Relaxed surfaces of Rb2SnCd3P4 (P-3m1)

Miller indices refer to the conventional cell with roughly a = 8.5 Å, c = 8.2 Å. A slab's termination, or an adsorbate's site, needn't be the most stable one. Unless it was free, the lattice is the bulk crystal's, which may come from another functional.

A (0001) slab (18 Cd, 24 P, 12 Rb and 6 Sn atoms), relaxed in r2SCAN+rVV10 with the first 24 atoms held:
60
Lattice="8.5196 0 0 -4.2598 7.3782 0 0 0 40.3174" pbc="T T F"
Rb 0 0 16.089
Rb 4.26 0 16.089
Rb -2.13 3.689 16.089
Rb 2.13 3.689 16.089
P 0 2.514 18.35
P -2.083 6.121 18.35
P 2.083 6.121 18.35
P 4.26 2.459 18.606
Cd 2.082 1.202 19.101
Cd 6.438 1.202 19.101
Cd 4.26 4.974 19.101
Sn 0 4.919 19.162
Cd 0 2.404 21.216
Sn 4.26 2.459 21.155
Cd -2.178 6.176 21.216
Cd 2.178 6.176 21.216
P 0 4.919 21.712
P 2.177 1.257 21.968
P 6.343 1.257 21.968
P 4.26 4.865 21.968
Rb 0 0 24.228
Rb 4.26 0 24.228
Rb -2.13 3.689 24.228
Rb 2.13 3.689 24.228
Rb 2.263 3.507 8.09
Rb 6.257 3.507 8.09
P -2.083 6.102 9.974
P 2.083 6.102 9.974
P 0 2.482 10.073
P 4.26 2.448 10.426
Cd 2.082 1.123 10.806
Cd 6.438 1.123 10.806
Sn 0 4.939 10.862
Cd 4.26 5.035 10.863
Cd 0 2.4 12.985
Sn 4.26 2.468 12.964
Cd -2.178 6.174 12.988
Cd 2.178 6.174 12.988
P 0 4.919 13.451
P 2.166 1.25 13.758
P 6.353 1.25 13.758
P 4.26 4.886 13.778
P 0 2.484 26.548
P -2.103 6.138 26.534
P 2.103 6.138 26.534
P 4.26 2.456 26.981
Sn 0 4.912 27.326
Cd 4.26 4.978 27.324
Cd 2.07 1.2 27.362
Cd 6.45 1.2 27.362
Cd -2.225 6.144 29.448
Cd 2.225 6.144 29.448
Cd 0 2.407 29.591
Sn 4.26 2.494 29.557
P 0 4.912 29.839
P 2.175 1.235 30.33
P 6.345 1.235 30.33
P 4.26 4.88 30.385
Rb 0 7.001 32.214
Rb 0 0.033 32.367
